Relaxed structures: amorphous SiO2/HfO2 with an oxide layer of 75% Nb and 25% In

Each slab has the added oxide between SiO2 below and HfO2 above. Learned potentials melted, quenched and relaxed it. DFT then relaxed only its middle, for up to 12 steps.

A slab (Hf24In2Nb6O114Si24), relaxed in r2SCAN:
170
Lattice="10.5 0 0 0 10.5 0 0 0 30" pbc="T T F"
O 3.003 5.303 5.41
O 2.218 7.992 5.444
O 0.328 6.162 5.644
O 0.389 10.054 5.681
Si 1.937 6.441 5.949
O 3.007 0.001 5.973
O 3.948 2.685 5.964
O 8.006 0.011 6.102
O 5.602 4.932 6.191
O 9.13 8.247 6.17
Si 1.809 9.397 6.206
Si 4.059 4.326 6.256
O 8.254 5.712 6.408
Si 9.542 6.713 6.521
Si 9.46 9.825 6.465
Si 3.913 1.186 6.683
O 5.473 0.71 6.839
Si 6.841 5.403 7.188
Si 6.946 0.243 7.345
O 2.064 6.485 7.574
O 3.537 4.511 7.737
O 1.465 8.93 7.769
O 6.519 6.773 8.011
O 10.076 6.903 8.048
O 9.767 10.467 7.955
O 3.166 1.264 8.128
O 7.048 4.171 8.243
O 6.835 9.361 8.215
O 7.665 1.368 8.296
Si 1.074 7.456 8.409
Si 9.141 1.09 8.971
Si 6.793 7.977 9.07
O 10.055 2.446 9.206
Si 3.425 3.952 9.248
O 4.848 3.18 9.439
Si 3.2 0.601 9.633
O 2.089 3.076 9.568
Si 6.356 3.751 9.673
O 4.215 9.811 9.824
O 8.215 8.174 9.93
O 1.684 0.213 10.002
O 1.246 7.196 9.957
Si 0.613 3.061 10.267
O 3.29 5.144 10.336
O 5.712 7.684 10.26
O 8.709 0.606 10.444
O 6.177 5.119 10.502
O 7.191 2.749 10.613
O 0.298 4.626 10.681
O 3.807 1.263 11.045
Si 0.597 6.199 11.076
O 6.299 0.295 11.24
Si 9.197 8.463 11.198
O 10.429 9.513 11.216
Si 7.534 1.327 11.34
Si 5.767 6.437 11.293
Si 4.743 10.401 11.314
Si 0.889 0.333 11.406
O 0.509 1.953 11.466
O 9.768 6.964 11.552
Si 3.117 5.422 11.929
O 1.757 6.264 12.204
O 4.468 6.255 12.25
O 6.98 6.664 12.34
O 8.397 8.919 12.571
O 4.467 9.465 12.605
O 1.635 0.159 12.833
O 8.069 1.54 12.822
O 2.844 4.109 12.845
Nb 7.73 7.565 13.767
O 5.482 1.186 14.1
Si 1.352 0.754 14.332
O 9.125 6.525 14.331
In 8.483 0.335 14.38
O 1.332 2.416 14.409
In 4.485 9.911 14.59
Nb 2.23 4.107 14.685
O 10.45 0.141 14.831
O 6.101 6.812 14.835
O 3.629 5.511 14.918
O 7.269 9.077 14.902
O 6.019 4.145 14.98
O 2.717 0.38 15.216
O 0.833 5.371 15.185
Si 5.185 5.492 15.294
O 3.701 2.954 15.389
Nb 5.897 2.262 15.47
O 7.573 1.633 15.785
Nb 9.8 6.07 16.174
O 5.102 9.128 16.542
O 8.545 7.455 16.62
O 8.747 4.739 16.727
O 1.802 3.724 16.823
Hf 6.579 7.636 16.768
O 4.891 1.365 16.904
Nb 2.879 2.054 16.914
O 5.298 5.856 16.887
O 1.376 1.038 17.222
O 0.125 6.321 18.061
O 3.577 3.496 18.399
O 6.996 8.914 18.364
O 3.073 9.029 18.449
Hf 4.967 10.141 18.359
O 6.693 3.703 18.509
O 6.857 6.339 18.582
O 10.147 9.051 18.557
O 6.89 0.793 18.663
O 3.317 0.958 18.662
O 9.885 0.993 18.691
Hf 1.625 4.758 18.656
O 3.247 6.092 18.665
O 10.241 3.875 18.751
Hf 8.415 4.75 18.833
Hf 5.048 4.976 18.841
Hf 1.416 10.211 18.812
Nb 8.519 10.187 19.088
O 5.035 8.7 19.943
Hf 10.332 7.474 19.967
Hf 3.208 7.617 19.987
Hf 6.69 2.264 20.084
Hf 10.285 2.375 20.111
Hf 6.755 7.623 20.118
Hf 3.43 2.31 20.168
O 1.668 3.388 20.169
O 8.434 3.352 20.337
O 1.457 8.652 20.31
O 5.049 3.521 20.418
O 1.39 6.113 20.437
O 8.644 6.14 20.399
O 8.512 8.741 20.401
O 1.426 0.888 20.487
O 5.037 0.925 20.526
O 5.09 6.211 20.506
O 8.438 0.844 20.633
O 3.26 2.045 22.202
O 6.757 2.045 22.199
O 10.258 2.047 22.199
O 3.26 7.292 22.186
O 6.764 7.296 22.185
O 10.267 7.293 22.183
O 3.264 4.763 22.385
O 6.762 4.766 22.378
O 10.262 4.765 22.383
O 3.262 10.018 22.39
O 6.76 10.019 22.394
O 10.263 10.019 22.387
Hf 1.512 0.634 22.681
Hf 5.011 0.634 22.686
Hf 8.512 0.634 22.683
Hf 1.513 5.88 22.666
Hf 5.012 5.882 22.664
Hf 8.512 5.883 22.664
Hf 3.262 3.298 23.784
Hf 6.761 3.301 23.779
Hf 10.26 3.299 23.781
Hf 3.261 8.541 23.774
Hf 6.762 8.543 23.775
Hf 10.264 8.542 23.771
O 1.512 7.244 24.142
O 5.015 7.249 24.137
O 8.514 7.25 24.137
O 1.507 2 24.156
O 5.013 2.003 24.159
O 8.509 2.005 24.155
O 1.512 4.443 24.199
O 5.013 4.447 24.2
O 8.509 4.449 24.198
O 1.512 9.687 24.203
O 5.008 9.69 24.209
O 8.515 9.691 24.204

A slab (Hf24In2Nb6O114Si24), relaxed in r2SCAN:
170
Lattice="10.5 0 0 0 10.5 0 0 0 29" pbc="T T F"
O 0.218 3.483 5.045
O 7.656 1.917 5.119
O 2.867 2.865 5.084
O 5.545 3.432 5.05
O 0.972 0.906 5.182
O 0.403 8.743 5.239
O 8.999 10.304 5.239
O 10.279 6.094 5.356
O 8.203 4.44 5.455
Si 1.363 2.436 5.572
Si 7.058 3.302 5.667
Si 9.795 4.607 5.806
O 2.228 7.192 5.768
Si 0.024 10.211 5.76
Si 4.264 2.882 5.93
Si 7.805 0.562 5.984
Si 0.621 7.326 5.979
O 6.435 10.212 5.98
O 4.045 9.175 6.229
O 4.459 1.349 6.458
Si 3.308 7.849 6.777
Si 5.028 10.358 6.762
O 4.31 6.599 7.067
O 1.403 2.57 7.194
O 6.815 3.069 7.238
O 4.238 3.925 7.187
O 10.083 4.404 7.417
O 0.079 10.281 7.398
O 8.265 0.832 7.529
O 2.075 5.135 7.599
O 0.199 7.421 7.564
Si 3.682 5.298 7.821
Si 1.043 3.939 7.994
O 2.537 8.238 8.166
O 5.268 10.115 8.341
Si 9.358 0.05 8.45
O 8.692 9.103 8.63
Si 7.007 3.108 8.846
Si 1.055 7.963 8.857
O 5.866 2.047 9.266
O 6.808 4.654 9.275
O 7.266 7.165 9.325
O 4.056 5.531 9.367
O 1.093 3.571 9.569
O 3.478 2.537 9.841
O 8.277 2.685 9.757
Si 7.802 8.578 9.843
O 1.021 9.341 9.76
O 9.732 0.631 9.914
Si 5.096 9.556 9.86
O 0.534 6.877 9.966
O 4.464 8.092 10.185
Si 7.231 5.845 10.259
O 6.645 9.573 10.337
Si 4.796 1.831 10.427
Si 2.074 2.763 10.588
Si 4.425 6.501 10.622
Si 0.548 0.034 10.729
O 4.407 0.261 10.687
O 1.496 1.297 10.961
O 8.708 5.727 10.981
O 8.716 8.483 11.132
O 5.907 6.084 11.209
Si 10.236 6.312 11.288
In 8.036 1.915 11.583
O 3.229 6.179 11.656
O 5.531 2.426 11.763
O 2.513 3.559 11.922
O 0.673 5.149 11.862
O 0.052 10.013 12.174
Si 2.221 5.103 12.355
Si 9.55 8.761 12.488
O 10.326 7.35 12.555
O 9.399 2.547 12.99
O 7.058 0.852 13.064
O 8.569 9.094 13.678
Nb 5.394 1.997 13.754
O 3.469 8.329 13.806
O 3.611 1.586 13.861
O 2.386 5.296 13.929
O 5.782 3.686 14.433
Nb 10.022 2.402 14.737
Nb 7.207 10.031 14.703
O 0.614 0.884 14.92
O 5.931 8.761 15.072
O 5.925 0.964 15.2
O 1.053 3.391 15.265
O 10.457 6.094 15.435
Nb 4.029 8.272 15.407
O 5.106 6.292 15.53
Hf 2.431 1.443 15.551
Nb 1.496 5.385 15.648
O 8.732 2.862 15.918
O 3.249 10.072 16.007
O 3.621 3.33 16.104
Nb 5.236 4.606 16.077
O 2.729 6.906 16.14
O 8.301 10.288 16.085
O 6.715 4.489 17.243
O 1.891 1.38 17.54
O 1.643 5.068 17.644
O 4.387 8.381 17.828
O 7.132 1.394 17.923
O 4.305 5.065 17.907
O 7.151 8.424 17.88
O 4.381 1.348 18.044
O 9.642 1.409 17.962
Hf 8.331 3.049 18.032
O 9.325 4.978 17.977
O 9.655 8.425 17.954
O 1.9 8.482 18.055
In 3.115 3.147 18.185
Hf 8.433 6.827 18.221
Hf 3.12 10.168 18.219
Hf 8.302 10.183 18.197
Hf 2.962 6.755 18.283
Hf 5.771 1.423 19.444
Hf 0.464 1.471 19.428
Hf 0.338 4.909 19.404
O 6.853 6.512 19.448
Hf 5.727 8.401 19.387
O 1.527 3.228 19.521
O 6.886 3.272 19.546
Hf 5.665 4.866 19.474
Hf 0.482 8.511 19.474
O 1.626 10.325 19.648
O 1.517 6.61 19.69
O 6.847 10.142 19.678
O 9.539 3.179 19.848
O 4.364 3.224 19.923
O 4.311 6.713 19.892
O 9.523 6.737 19.898
O 4.338 10.055 19.882
O 9.584 10.175 19.888
O 0.214 1.433 21.558
O 5.463 1.433 21.556
O 0.215 4.934 21.559
O 5.465 4.935 21.558
O 0.215 8.433 21.557
O 5.465 8.433 21.558
O 2.936 1.431 21.752
O 8.187 1.431 21.751
O 2.936 4.93 21.753
O 8.187 4.93 21.753
O 2.937 8.429 21.753
O 8.186 8.43 21.753
Hf 4.05 3.18 22.041
Hf 9.302 3.18 22.041
Hf 4.051 6.68 22.042
Hf 9.301 6.681 22.041
Hf 4.05 10.18 22.04
Hf 9.3 10.181 22.04
Hf 1.464 1.429 23.141
Hf 6.714 1.429 23.141
Hf 1.464 4.929 23.143
Hf 6.715 4.929 23.143
Hf 1.465 8.427 23.143
Hf 6.714 8.428 23.141
O 0.168 3.183 23.515
O 5.419 3.183 23.513
O 0.168 6.684 23.517
O 5.418 6.683 23.517
O 0.169 10.183 23.514
O 5.418 10.184 23.514
O 2.61 3.179 23.567
O 7.86 3.179 23.566
O 2.609 6.676 23.566
O 7.859 6.678 23.565
O 2.61 10.178 23.563
O 7.86 10.178 23.564

A slab (Hf24In2Nb6O114Si24), relaxed in r2SCAN:
170
Lattice="10.5 0 0 0 10.5 0 0 0 30" pbc="T T F"
O 1.528 5.65 5.463
O 10.086 7.745 5.563
O 4.692 8.739 5.604
O 2.846 0.21 5.712
O 0.362 1.265 5.739
O 2.357 2.89 5.665
O 7.409 8.107 5.651
O 3.949 4.829 6.088
Si 0.961 7.053 6.145
O 2.122 8.178 6.083
O 8.904 10.155 6.132
Si 1.901 1.433 6.226
Si 2.369 4.428 6.218
Si 8.849 8.543 6.284
Si 3.306 9.261 6.311
O 8.444 2.309 6.364
O 6.804 4.389 6.377
Si 5.981 8.136 6.415
Si 9.491 1.085 6.584
Si 5.364 5.053 6.858
O 5.612 6.641 6.898
Si 8.04 3.655 7.187
O 9.398 4.539 7.439
O 1.598 4.3 7.674
O 0.579 6.617 7.662
O 6.166 9.104 7.722
O 1.927 1.31 7.859
O 8.875 8.168 7.858
O 3.611 9.394 7.91
O 9.86 1.13 8.171
Si 0.256 5.11 8.177
O 5.057 4.369 8.289
O 7.438 3.297 8.665
Si 4.966 9.235 8.801
Si 0.757 1.27 8.976
Si 6.112 3.863 9.425
Si 8.692 8.451 9.438
O 0.153 5.216 9.793
O 4.779 7.89 9.75
O 8.175 9.955 9.814
O 1.006 10.406 9.806
O 5.128 10.476 9.816
O 0.807 2.497 9.97
O 7.67 7.363 10.038
O 10.135 8.191 10.135
O 5.146 2.86 10.247
O 2.275 8.084 10.214
O 6.669 4.961 10.469
Si 0.979 8.97 10.532
Si 3.697 7.931 10.972
Si 7.958 0.275 11.211
O 7.754 1.877 11.171
Si 7.418 6.233 11.176
Si 10.429 5.309 11.413
Si 1.227 2.719 11.514
O 2.777 3.202 11.55
Si 5.104 10.38 11.452
Si 4.323 2.755 11.633
O 8.905 5.757 11.693
O 4.111 9.197 11.894
O 6.626 10.154 11.944
O 0.179 3.82 12.026
O 4.462 1.21 12.096
O 3.545 6.721 12.05
O 1.043 9.249 12.132
O 9.263 10.472 12.11
O 1.02 6.187 12.255
O 6.458 6.744 12.346
O 1.05 1.384 12.382
Si 0.255 0.018 12.718
O 5.164 3.58 12.745
In 7.125 2.752 12.888
Si 2.335 6.401 13.204
In 5.191 5.63 13.5
O 7.251 4.559 13.854
O 3.171 5.245 14.019
O 7.736 1.408 14.307
O 0.073 10.456 14.309
O 2.102 7.436 14.429
O 9.879 4.601 14.621
Nb 9.14 0.715 15.279
O 1.924 2.835 15.391
Nb 8.001 5.256 15.435
O 4.954 6.894 15.369
O 7.807 7.121 15.512
Nb 0.363 3.894 15.995
O 9.876 2.146 16.106
Hf 2.977 6.711 16.126
O 5.653 9.344 16.272
Nb 3.029 1.625 16.377
O 6.459 4.885 16.401
O 2.179 0.028 16.45
O 4.907 1.456 16.548
O 1.413 5.366 16.523
O 8.741 9.921 16.482
Nb 6.284 7.664 16.618
O 9.089 4.622 16.86
O 3.702 5.187 17.455
O 2.789 8.002 17.668
Hf 5.699 0.072 17.886
O 2.614 2.397 17.992
O 5.165 7.101 18.05
O 7.475 1.032 18.193
O 0.34 3.564 18.208
O 0.22 0.632 18.346
O 7.516 6.318 18.308
O 0.105 8.625 18.271
O 7.108 8.937 18.268
Hf 5.593 4.987 18.367
Hf 1.861 9.813 18.407
Hf 8.995 9.98 18.543
O 3.815 0.091 18.61
Hf 2.174 4.561 18.704
O 0.357 5.999 18.81
O 7.167 3.789 18.88
Hf 9.041 4.784 18.875
O 4.446 3.618 19.301
Hf 3.662 1.889 19.849
Hf 0.367 2.079 19.796
Hf 3.81 7.481 19.778
Hf 7.447 2.104 19.898
Nb 0.14 7.496 19.866
Hf 7.054 7.551 19.888
O 5.62 1.12 20.132
O 1.903 8.444 20.066
O 8.96 8.545 20.076
O 1.98 3.229 20.246
O 9.208 3.252 20.175
O 2.491 5.893 20.19
O 5.543 6.004 20.247
O 5.36 8.635 20.19
O 1.944 0.651 20.26
O 9.004 0.724 20.277
O 9.006 6.116 20.404
O 0.289 1.9 21.957
O 3.79 1.899 21.959
O 7.292 1.901 21.959
O 0.292 7.148 21.957
O 3.791 7.149 21.954
O 7.29 7.151 21.956
O 0.295 4.622 22.153
O 3.793 4.622 22.154
O 7.293 4.624 22.152
O 0.297 9.873 22.155
O 3.793 9.872 22.154
O 7.293 9.874 22.153
Hf 2.045 0.487 22.444
Hf 5.543 0.488 22.444
Hf 9.045 0.487 22.442
Hf 2.043 5.737 22.441
Hf 5.543 5.737 22.44
Hf 9.043 5.737 22.439
Hf 0.293 3.151 23.542
Hf 3.793 3.152 23.543
Hf 7.293 3.152 23.542
Hf 0.294 8.401 23.541
Hf 3.793 8.399 23.541
Hf 7.292 8.401 23.541
O 2.041 1.859 23.914
O 5.543 1.859 23.914
O 9.043 1.855 23.914
O 2.045 7.108 23.911
O 5.541 7.108 23.911
O 9.042 7.105 23.911
O 2.043 4.3 23.971
O 5.544 4.299 23.968
O 9.043 4.297 23.964
O 2.044 9.549 23.973
O 5.543 9.549 23.969
O 9.044 9.545 23.965

A slab (Hf24In2Nb6O114Si24), relaxed in r2SCAN:
170
Lattice="10.5 0 0 0 10.5 0 0 0 30" pbc="T T F"
O 2.196 9.582 5.407
O 3.457 1.497 5.546
O 4.907 9.695 5.565
O 2.229 6.995 5.692
O 3.56 4.339 5.789
O 10.252 8.343 5.922
Si 3.481 10.419 5.977
Si 1.383 8.343 6.126
O 7.583 8.795 6.177
Si 3.714 2.834 6.476
Si 2.72 5.62 6.456
Si 6.082 9.27 6.642
O 10.402 2.577 6.687
O 9.355 0.16 6.762
O 1.267 4.969 6.776
Si 9.071 9.065 6.833
O 5.261 2.635 6.996
O 6.335 0.138 7.457
Si 9.438 1.567 7.543
Si 0.986 3.529 7.45
O 5.471 8.047 7.506
O 2.467 2.821 7.573
O 3.37 10.364 7.617
O 7.912 2.169 7.696
O 3.667 6.087 7.702
O 1.453 8.596 7.732
Si 6.341 1.71 7.812
O 9.073 8.654 8.422
Si 4.519 7.212 8.514
Si 2.511 9.425 8.635
O 0.241 3.894 8.824
O 10.253 1.353 8.937
O 9.43 6.233 9.162
O 3.45 8.221 9.225
O 6.03 1.802 9.398
O 5.412 6.543 9.713
Si 9.074 7.734 9.71
Si 9.923 4.795 9.867
O 1.648 10.066 9.87
Si 10.044 2.051 10.409
O 9.065 3.436 10.418
O 7.631 7.755 10.41
O 10.179 8.408 10.66
Si 0.385 9.845 10.933
Si 5.928 1.587 10.984
Si 6.29 7.068 10.994
O 9.817 0.586 11.103
O 0.44 5.192 11.076
O 0.886 2.583 11.164
O 5.174 0.181 11.29
O 5.041 2.804 11.54
O 7.362 1.597 11.754
Si 1.262 4.007 11.842
O 2.857 4.168 11.761
O 5.403 8.141 11.8
O 6.783 5.932 12.069
Si 4.922 9.54 12.402
O 0.902 9.721 12.431
Si 3.889 3.201 12.571
O 3.396 9.42 12.859
Si 7.939 1.493 13.278
O 3.205 1.95 13.305
O 0.846 4.06 13.411
Si 1.956 9.35 13.538
O 9.022 2.686 13.59
Si 7.415 6.193 13.573
O 8.616 0.126 13.677
O 4.53 4.123 13.749
O 8.851 5.426 13.808
O 7.556 7.741 13.814
O 5.681 9.911 13.787
O 1.699 7.819 14.053
O 6.628 1.791 14.257
Nb 9.859 4.03 14.584
O 6.436 5.548 14.715
O 1.723 10.34 14.826
Si 5.955 0.495 14.936
In 8.384 9.12 14.989
In 2.809 1.659 15.264
O 3.6 6.335 15.262
Nb 4.795 4.883 15.403
Nb 1.828 6.933 15.703
O 0.595 5.429 15.806
O 4.668 0.79 15.917
O 10.071 8.493 15.882
O 0.446 2.999 16.005
O 3.1 3.695 16.005
O 8.424 3.835 16.047
O 6.888 10.284 16.08
O 5.743 3.44 16.469
Hf 0.663 9.943 16.668
O 1.987 8.334 16.832
O 2.02 1.063 17.126
Nb 1.561 4.008 17.141
O 9.428 0.451 17.165
O 5.71 5.783 17.173
Nb 7.186 4.305 17.27
O 2.41 5.776 17.455
O 8.559 5.837 17.599
O 5.387 8.56 17.674
Hf 5.465 10.395 17.7
O 7.645 2.91 18.633
O 2.751 3.127 18.702
O 0.492 4.732 18.715
O 0.84 9.925 18.717
Hf 8.873 1.175 18.824
Hf 5.411 6.871 18.793
O 6.93 0.133 19.107
O 0.167 2.109 19.13
O 3.486 7.788 19.07
O 7.458 7.751 19.053
O 3.977 0.174 19.178
Hf 2.03 1.131 19.155
O 0.134 7.356 19.176
Nb 8.924 6.443 19.251
Hf 2.039 6.344 19.369
O 6.814 5.332 19.471
O 4.095 5.491 19.695
O 9.138 10.283 20.317
Hf 0.255 3.669 20.469
Hf 7.293 3.735 20.539
Hf 3.581 3.782 20.484
O 9.093 5.033 20.542
Hf 0.297 9.066 20.466
Hf 3.561 9.129 20.501
Hf 7.406 9.138 20.488
O 1.871 4.979 20.837
O 5.495 8.246 20.831
O 1.933 10.325 20.834
O 5.454 2.914 20.918
O 1.988 2.447 21.008
O 8.911 2.538 20.993
O 1.944 7.782 21.007
O 8.964 7.846 21.027
O 0.213 9.029 22.634
O 3.709 9.028 22.633
O 7.212 9.029 22.635
O 0.213 3.781 22.651
O 3.712 3.78 22.653
O 7.215 3.782 22.652
O 0.214 1.258 22.842
O 3.717 1.256 22.842
O 7.216 1.258 22.843
O 0.213 6.503 22.834
O 3.714 6.504 22.836
O 7.214 6.503 22.835
Hf 1.966 2.372 23.138
Hf 5.465 2.372 23.139
Hf 8.965 2.374 23.138
Hf 1.964 7.621 23.118
Hf 5.465 7.62 23.118
Hf 8.964 7.619 23.118
Hf 0.214 5.039 24.231
Hf 3.714 5.04 24.232
Hf 7.213 5.04 24.232
Hf 0.215 10.283 24.221
Hf 3.715 10.282 24.221
Hf 7.216 10.283 24.222
O 1.962 3.748 24.607
O 5.464 3.748 24.606
O 8.963 3.748 24.607
O 1.965 8.995 24.586
O 5.463 8.994 24.585
O 8.967 8.993 24.586
O 1.966 0.933 24.657
O 5.467 0.932 24.66
O 8.965 0.932 24.66
O 1.963 6.189 24.651
O 5.464 6.19 24.653
O 8.963 6.189 24.653

A slab (Hf24In2Nb6O114Si24), relaxed in r2SCAN:
170
Lattice="10.5 0 0 0 10.5 0 0 0 30" pbc="T T F"
O 2.8 1.732 5.391
O 3.78 4.45 5.484
O 2.109 9.531 5.623
O 5.702 6.305 5.739
O 2.849 6.98 5.816
Si 4.111 5.93 6.135
Si 3.501 2.99 6.173
O 8.087 7.658 6.209
Si 2.239 0.499 6.322
O 0.204 7.961 6.521
Si 1.842 8.138 6.465
O 8.111 5.045 6.612
Si 7.133 6.383 6.611
O 0.777 1.049 6.748
O 4.866 2.257 6.663
O 9.102 10.183 6.727
O 8.94 2.442 7.036
Si 9.228 8.556 6.979
Si 9.775 1.052 7.336
O 2.535 3.349 7.438
O 3.264 0.193 7.603
Si 8.142 3.76 7.637
O 4.159 5.885 7.759
O 6.579 3.515 7.915
O 2.259 8.384 8.034
Si 5.511 2.351 8.138
O 6.653 6.576 8.153
O 4.837 8.443 8.167
Si 3.508 9.333 8.497
Si 5.133 6.892 8.602
O 8.918 8.432 8.569
O 6.283 1.079 8.783
O 9.939 0.973 8.956
Si 2.794 3.078 9.007
O 8.663 4.085 9.148
O 4.367 2.756 9.206
O 1.878 1.871 9.503
O 2.323 4.414 9.753
Si 0.489 1.36 10.128
O 3.669 9.687 10.057
O 4.871 6.627 10.152
Si 8.606 8.649 10.163
Si 6.925 0.893 10.279
O 8.003 10.174 10.358
Si 7.859 3.881 10.563
O 7.579 2.29 10.743
O 6.391 4.578 10.78
O 7.409 7.78 10.907
O 0.918 0.104 11.021
O 1.679 6.603 10.972
O 9.957 8.207 10.951
O 10.304 2.422 11.095
O 5.634 0.643 11.223
Si 2.24 5.1 11.205
Si 5.206 5.542 11.308
Si 4.457 10.064 11.435
O 8.919 4.503 11.616
O 3.777 4.953 11.791
Si 0.644 7.525 11.852
Si 10.21 3.644 12.134
O 1.191 4.301 12.145
O 5.226 8.819 12.132
Si 6.535 7.865 12.286
O 3.29 0.146 12.392
Si 1.696 10.288 12.402
O 1.546 8.697 12.523
O 5.788 6.407 12.582
O 0.159 6.632 13.082
O 0.999 0.602 13.615
O 9.749 3.138 13.583
O 7.399 8.17 13.6
O 2.761 6.459 14.313
Nb 0.996 6.523 14.916
In 4.689 6.543 14.937
Si 9.983 3.494 15.136
O 9.767 7.601 15.141
O 6.884 10.271 15.127
O 6.084 2.872 15.211
O 0.525 4.725 15.181
O 6.644 5.783 15.154
Nb 8.255 8.556 15.327
O 3.005 3.085 15.373
O 1.771 9.229 15.384
Nb 0.584 0.327 15.47
O 9.417 10.078 15.692
O 0.013 2.154 15.825
O 8.601 3.983 15.866
Nb 6.114 1.121 16.025
Nb 6.788 4.343 16.248
O 4.439 7.951 16.429
O 4.678 5.183 16.625
O 1.267 6.727 16.742
O 4.592 0.265 16.801
Nb 3.358 3.683 16.947
O 7.75 7.766 16.889
Hf 3.054 9.364 16.901
O 1.574 0.513 17.08
O 7.4 1.565 17.242
O 4.822 2.667 17.633
O 1.96 3.068 18.079
O 7.007 4.801 18.144
In 4.502 6.701 18.307
O 2.716 8.031 18.439
O 10.011 8.037 18.543
O 2.892 5.339 18.613
O 9.918 5.45 18.708
Hf 8.31 6.827 18.679
Hf 1.104 6.691 18.803
O 3.054 10.396 18.817
O 9.959 0.439 18.924
O 6.426 10.186 18.875
Hf 4.785 1.052 19.035
O 6.349 7.187 19.031
Hf 1.422 1.301 19.061
Hf 8.024 1.128 19.161
O 8.547 2.954 19.703
O 6.247 2.159 19.902
O 3.345 2.116 19.975
Hf 6.586 4.095 20.134
Hf 2.778 3.996 20.218
Hf 9.975 9.258 20.232
O 0.873 2.811 20.326
Hf 9.945 4.197 20.313
O 8.257 8.045 20.317
O 4.478 7.831 20.411
Hf 6.291 8.823 20.355
Hf 2.912 9.043 20.363
O 4.728 4.779 20.545
O 1.147 7.983 20.454
O 1.252 0.019 20.743
O 1.215 5.35 20.684
O 8.138 5.313 20.735
O 8.219 0.006 20.815
O 4.703 10.371 20.798
O 2.936 4.063 22.41
O 6.435 4.062 22.412
O 9.935 4.064 22.413
O 2.936 9.312 22.41
O 6.435 9.312 22.411
O 9.934 9.313 22.41
O 2.936 1.339 22.606
O 6.436 1.34 22.608
O 9.935 1.34 22.607
O 2.936 6.59 22.608
O 6.437 6.589 22.608
O 9.937 6.591 22.604
Hf 1.185 0.227 22.892
Hf 4.686 0.227 22.895
Hf 8.184 0.228 22.895
Hf 1.185 5.477 22.895
Hf 4.685 5.477 22.895
Hf 8.186 5.477 22.895
Hf 2.936 2.813 23.994
Hf 6.435 2.814 23.996
Hf 9.936 2.813 23.996
Hf 2.936 8.063 23.995
Hf 6.437 8.062 23.995
Hf 9.936 8.062 23.993
O 1.185 1.666 24.418
O 4.685 1.667 24.419
O 8.186 1.668 24.42
O 1.189 4.107 24.367
O 4.682 4.108 24.368
O 8.182 4.109 24.37
O 1.185 6.917 24.42
O 4.686 6.917 24.42
O 8.188 6.916 24.42
O 1.184 9.357 24.366
O 4.685 9.357 24.368
O 8.184 9.357 24.368
